Relaxed point defects in Ba2SnO4 (I4/mmm)

Each is one defect in a periodic cell, named by the atoms that it adds and removes. Nearby atoms may have rearranged, and its site needn't be the most stable one. Unless it was free, the lattice is the bulk crystal's, which may come from another functional.

One interstitial Cl atom (Ba18ClO36Sn9, charge -1), loosely relaxed in r2SCAN:
64
Lattice="-6.238 -6.238 -6.6569 -6.238 6.238 -6.6569 6.238 -6.238 -6.6569" pbc="T T T"
O -6.232 -6.201 -17.932
O -4.127 -8.311 -15.4
O -4.047 -4.16 -15.362
Ba -6.226 -6.207 -15.28
Ba -2.08 -6.196 -15.271
Ba -6.226 -2.111 -15.28
Ba -2.08 -2.123 -15.27
O -6.254 -4.159 -13.489
O -2.079 -8.368 -13.38
O -0.051 -10.398 -13.302
O -4.141 -6.252 -13.319
O -0.018 -6.252 -13.319
Sn -4.164 -4.16 -13.279
Sn 0.006 -4.16 -13.28
O -4.139 -2.068 -13.316
O -0.019 -2.068 -13.316
O -2.079 -4.162 -13.175
O -8.316 -2.097 -13.187
Ba -2.077 -10.397 -11.381
Ba -2.08 -6.529 -11.394
Ba -10.369 -2.071 -11.394
Ba -6.264 -2.072 -11.393
Ba -2.079 -1.788 -11.394
O 0.005 -8.354 -11.275
O -4.612 -4.163 -11.3
O 0.455 -4.163 -11.301
O -4.164 0.038 -11.275
O -8.316 0.11 -11.306
Cl -2.078 -4.159 -10.012
O -2.079 2.078 -8.762
O -2.079 -6.686 -8.713
O 2.111 -6.248 -8.742
O -6.271 -2.073 -8.742
O -2.078 -1.631 -8.711
O -6.349 2.078 -8.707
Ba -4.437 -4.162 -8.62
Ba 0.279 -4.16 -8.619
Ba 4.158 -4.16 -8.638
Ba -4.17 0.029 -8.622
Ba -4.17 4.129 -8.621
O -2.079 -4.16 -6.839
O -4.141 2.078 -6.834
O -4.17 -6.221 -6.695
Sn -2.079 -6.246 -6.731
O 0.012 -6.221 -6.697
Sn 2.08 -6.238 -6.681
O 4.159 -6.188 -6.723
Sn -6.238 -2.082 -6.681
O -4.17 -2.099 -6.696
Sn -2.079 -2.073 -6.73
O 0.012 -2.099 -6.695
Sn 2.08 -2.082 -6.682
Sn -2.079 2.078 -6.681
O 2.131 -4.16 -6.644
O -2.079 0.016 -6.529
Ba -4.122 -4.159 -4.743
Ba -0.038 -4.16 -4.746
Ba -4.129 -0.012 -4.735
Ba -0.027 -0.011 -4.735
O -2.078 -2.191 -4.648
O 2.074 -2.117 -4.619
O -2.08 2.079 -4.601
O -0.032 -0.011 -2.085
Sn 0 0 -0.024

One interstitial Cl atom (Ba48ClO96Sn24, charge +1), relaxed in r2SCAN:
169
Lattice="-12.476 8.3173 0 -12.476 -8.3173 0 0 8.3173 13.3138" pbc="T T T"
Sn -8.282 -4.159 0.021
O -20.821 -2.081 0.006
O -8.289 -2.081 0.005
O -20.765 2.081 0.005
O -8.345 2.081 0.006
Sn -8.355 4.159 0.023
O -4.103 -2.065 0.055
O -16.579 2.065 0.053
O -12.532 2.064 0.054
O -18.648 4.159 0.121
O -10.465 4.159 0.123
O -12.532 6.253 0.053
Ba -14.554 -2.198 1.917
Ba -18.723 -2.092 1.943
Ba -10.386 -2.092 1.943
Ba -6.238 -2.04 1.949
Ba -18.714 2.04 1.949
Ba -10.397 2.041 1.949
Ba -22.862 2.092 1.943
Ba -6.248 2.093 1.943
Ba -2.078 2.198 1.918
Ba -10.397 6.277 1.949
O -16.619 -4.159 2.034
O -12.489 -4.159 2.033
O -16.679 -0.104 2.038
O -12.429 -0.104 2.039
O -4.203 0.104 2.039
O -12.428 8.422 2.039
O -8.294 -4.159 2.077
O -20.792 0 2.055
O -8.316 0 2.055
Ba -14.552 1.435 2.078
O -16.531 4.157 2.093
O -12.59 4.159 2.092
O -8.342 4.159 2.078
Ba -14.552 6.884 2.078
Cl -14.567 4.156 2.323
O -14.555 -2.061 4.574
O -10.392 -2.083 4.592
O -14.556 1.96 4.636
O -22.868 2.083 4.592
O -18.698 2.078 4.591
O -10.415 2.077 4.591
O -6.244 2.083 4.591
O -2.079 2.061 4.575
O -18.697 6.239 4.591
O -10.415 6.24 4.591
O -6.244 6.234 4.591
O -14.556 6.356 4.636
Ba -12.46 -4.159 4.708
Ba -8.318 0 4.711
Ba -20.784 4.158 4.708
Ba -8.329 4.158 4.708
Ba -4.175 4.159 4.708
Ba -8.318 8.317 4.711
Ba -16.667 -0.036 4.754
Ba -12.443 -0.036 4.754
Ba -16.619 4.158 4.777
Ba -12.496 4.158 4.773
Ba -16.667 8.353 4.753
Ba -12.444 8.353 4.754
Sn -14.555 -2.089 6.65
O -12.47 -2.086 6.648
O -8.323 2.079 6.649
O -4.165 2.086 6.648
O -14.556 4.159 6.626
O -2.079 4.159 6.613
O -8.323 6.238 6.649
O -4.165 6.231 6.648
Sn -14.555 10.406 6.65
O -12.47 10.403 6.649
Sn -10.388 -2.086 6.659
O -14.556 -0.023 6.702
O -10.395 -0.003 6.655
O -6.241 0.003 6.654
O -20.79 2.079 6.65
Sn -18.717 2.079 6.66
O -16.639 2.073 6.672
Sn -14.556 2.055 6.674
O -12.473 2.073 6.672
Sn -10.396 2.079 6.659
Sn -6.248 2.085 6.658
O -22.865 4.159 6.659
O -18.713 4.159 6.658
O -10.401 4.159 6.657
O -6.247 4.159 6.657
O -20.79 6.238 6.65
Sn -18.717 6.238 6.66
O -16.639 6.243 6.672
O -12.473 6.244 6.671
Sn -10.396 6.238 6.659
Sn -6.248 6.232 6.658
Sn -14.556 6.262 6.674
O -14.556 8.34 6.702
O -10.395 8.32 6.654
O -6.241 8.314 6.654
Sn -10.388 10.403 6.659
Ba -16.646 -0.008 8.601
Ba -12.466 -0.008 8.601
Ba -8.318 0 8.602
Ba -20.802 4.159 8.607
Ba -16.641 4.159 8.6
Ba -12.471 4.159 8.599
Ba -8.31 4.159 8.605
Ba -4.157 4.159 8.595
Ba -16.646 8.326 8.6
Ba -12.466 8.326 8.601
Ba -8.318 8.318 8.602
Ba -12.479 12.476 8.597
O -18.726 2.08 8.722
O -14.556 2.087 8.724
O -10.386 2.08 8.722
O -6.247 2.074 8.719
O -22.865 6.243 8.72
O -18.726 6.236 8.722
O -14.556 6.23 8.724
O -10.386 6.236 8.722
O -6.247 6.243 8.719
O -2.08 6.204 8.713
O -14.556 10.431 8.713
O -10.389 10.392 8.72
O -12.458 -0.017 11.226
O -16.659 4.159 11.218
O -12.45 4.159 11.217
O -4.293 4.159 11.209
O -20.792 8.317 11.243
O -16.651 8.335 11.226
O -12.458 8.334 11.226
O -8.316 8.318 11.244
O -4.175 8.3 11.227
O -12.344 12.476 11.212
Ba -14.554 2.111 11.339
Ba -10.361 2.089 11.349
O -8.25 4.159 11.273
Ba -14.554 6.207 11.339
Ba -10.361 6.228 11.349
Ba -2.079 6.301 11.338
Ba -14.555 10.334 11.338
O -8.387 12.476 11.275
Ba -22.88 6.226 11.358
Ba -18.749 6.227 11.35
Ba -6.231 6.227 11.357
Ba -18.707 10.407 11.356
Ba -10.404 10.408 11.358
Ba -6.273 10.407 11.35
O -14.557 12.476 12.92
Sn -16.579 12.476 13.247
Sn -12.449 0.036 13.271
O -12.444 2.098 13.265
Sn -16.662 4.159 13.274
O -14.553 4.159 13.273
Sn -12.444 4.159 13.273
O -10.366 4.159 13.305
O -16.664 6.219 13.264
O -12.444 6.219 13.264
O -14.554 8.186 13.259
O -22.865 8.322 13.299
Sn -20.792 8.317 13.302
O -18.719 8.313 13.3
Sn -16.658 8.282 13.271
Sn -12.449 8.282 13.27
O -10.389 8.313 13.299
Sn -8.316 8.317 13.302
O -6.243 8.322 13.3
Sn -4.182 8.352 13.271
O -2.078 8.449 13.26
O -4.188 10.416 13.264
Sn -12.535 12.476 13.25
O -6.268 12.476 13.307

One interstitial Cl atom (Ba48ClO96Sn24, atomic moments summing to 0.9 μB), loosely relaxed in r2SCAN:
169
Lattice="-12.476 8.3173 0 -12.476 -8.3173 0 0 8.3173 13.3138" pbc="T T T"
O -4.137 -2.051 0.027
O -16.613 2.051 0.027
O -12.502 2.059 0.033
Sn -16.617 4.159 0.027
Sn -12.504 4.159 0.005
O -12.502 6.259 0.034
Ba -14.557 -2.167 1.928
Ba -18.715 -2.088 1.939
Ba -10.397 -2.09 1.937
Ba -6.262 -2.064 1.941
Ba -10.365 2.045 1.945
Ba -22.873 2.091 1.938
Ba -18.738 2.065 1.941
Ba -6.239 2.088 1.939
Ba -2.081 2.168 1.928
Ba -10.365 6.273 1.945
O -16.618 -4.159 2.039
O -12.495 -4.159 2.04
O -16.659 -0.1 2.032
O -12.461 -0.091 2.034
O -4.183 0.1 2.032
Ba -14.573 1.59 1.974
Ba -14.573 6.727 1.974
O -12.461 8.408 2.034
O -8.319 -4.159 2.052
O -20.797 -0.001 2.053
O -8.321 0.001 2.053
O -16.97 4.159 2.059
O -12.116 4.159 2.052
O -8.322 4.159 2.057
Cl -14.472 4.159 2.871
O -14.556 -2.071 4.598
O -10.39 -2.094 4.591
O -14.559 1.764 4.634
O -22.866 2.094 4.591
O -18.729 2.075 4.603
O -10.378 2.077 4.61
O -6.247 2.096 4.593
O -2.079 2.071 4.598
O -18.729 6.242 4.603
O -10.377 6.24 4.61
O -6.247 6.222 4.593
O -14.559 6.553 4.633
Ba -12.472 -4.159 4.714
Ba -16.646 -0.035 4.737
Ba -12.467 -0.033 4.736
Ba -8.316 -0.003 4.714
Ba -20.804 4.159 4.706
Ba -16.732 4.159 4.75
Ba -8.302 4.159 4.712
Ba -4.163 4.158 4.716
Ba -8.315 8.32 4.714
Ba -16.647 8.352 4.737
Ba -12.467 8.35 4.736
Ba -12.337 4.159 4.794
O -14.549 4.159 6.523
Sn -14.554 2.055 6.642
O -2.08 4.159 6.632
Sn -14.554 6.262 6.641
Sn -14.555 -2.091 6.676
O -12.472 -2.092 6.66
Sn -10.394 -2.087 6.661
O -10.394 -0.01 6.662
O -6.239 0.007 6.66
O -20.797 2.074 6.659
Sn -18.724 2.072 6.668
O -16.645 2.079 6.665
O -12.462 2.077 6.67
Sn -10.382 2.067 6.678
O -8.312 2.069 6.663
Sn -6.24 2.085 6.663
O -4.163 2.092 6.661
O -22.868 4.159 6.659
O -18.747 4.159 6.679
O -10.351 4.159 6.699
O -6.242 4.159 6.661
O -20.797 6.244 6.659
Sn -18.724 6.245 6.668
O -16.645 6.238 6.665
O -12.462 6.24 6.67
O -8.312 6.248 6.663
Sn -6.24 6.232 6.663
O -4.163 6.225 6.661
Sn -10.382 6.25 6.678
O -10.394 8.327 6.662
O -6.24 8.311 6.66
Sn -14.555 10.408 6.676
O -12.472 10.409 6.66
Sn -10.394 10.404 6.661
O -14.554 -0.035 6.782
O -14.555 8.352 6.781
Ba -16.646 -0.007 8.605
Ba -12.467 -0.01 8.608
Ba -8.315 -0.003 8.61
Ba -20.8 4.159 8.601
Ba -16.624 4.159 8.584
Ba -12.487 4.159 8.594
Ba -8.306 4.159 8.605
Ba -4.15 4.159 8.616
Ba -16.646 8.324 8.605
Ba -12.467 8.328 8.608
Ba -8.315 8.32 8.61
Ba -12.485 12.476 8.612
O -18.725 2.072 8.726
O -14.555 2.137 8.7
O -10.386 2.066 8.733
O -6.24 2.084 8.725
O -22.869 6.232 8.725
O -18.725 6.245 8.725
O -14.555 6.18 8.7
O -6.24 6.233 8.726
O -2.08 6.176 8.744
O -10.386 6.252 8.733
O -10.393 10.403 8.725
O -14.556 10.458 8.744
O -12.457 -0.007 11.223
O -16.648 4.159 11.212
O -12.466 4.159 11.215
O -8.332 4.159 11.235
O -20.796 8.315 11.237
O -16.657 8.319 11.219
O -12.457 8.325 11.223
O -8.32 8.32 11.237
O -4.181 8.316 11.219
O -8.32 12.476 11.242
Ba -14.556 2.109 11.33
Ba -10.377 2.088 11.35
Ba -18.737 6.228 11.347
Ba -14.556 6.208 11.33
Ba -10.377 6.229 11.35
Ba -6.261 10.406 11.347
O -16.642 12.476 11.27
O -12.465 12.476 11.258
Ba -22.88 6.233 11.361
Ba -6.231 6.23 11.361
Ba -2.085 6.232 11.377
Ba -18.707 10.404 11.361
Ba -14.561 10.403 11.377
Ba -10.404 10.402 11.361
O -14.557 8.201 13.234
O -2.081 8.434 13.235
Sn -12.456 0.034 13.27
O -12.458 2.098 13.27
Sn -16.652 4.159 13.275
O -14.556 4.159 13.278
Sn -12.462 4.159 13.277
O -10.389 4.159 13.308
Sn -8.309 4.159 13.301
O -6.239 4.159 13.256
O -20.801 6.239 13.306
O -16.656 6.217 13.267
O -12.458 6.22 13.27
O -8.315 6.24 13.303
O -22.868 8.325 13.296
Sn -20.793 8.318 13.296
O -18.723 8.307 13.294
Sn -16.66 8.28 13.266
Sn -12.456 8.284 13.27
O -10.392 8.31 13.296
Sn -8.317 8.317 13.296
O -6.247 8.328 13.294
Sn -4.184 8.355 13.266
O -20.791 10.395 13.303
O -8.325 10.396 13.306
O -4.18 10.417 13.267
O -14.557 12.476 13.256
O -10.407 12.476 13.28
Sn -8.329 12.476 13.308
O -6.251 12.476 13.307
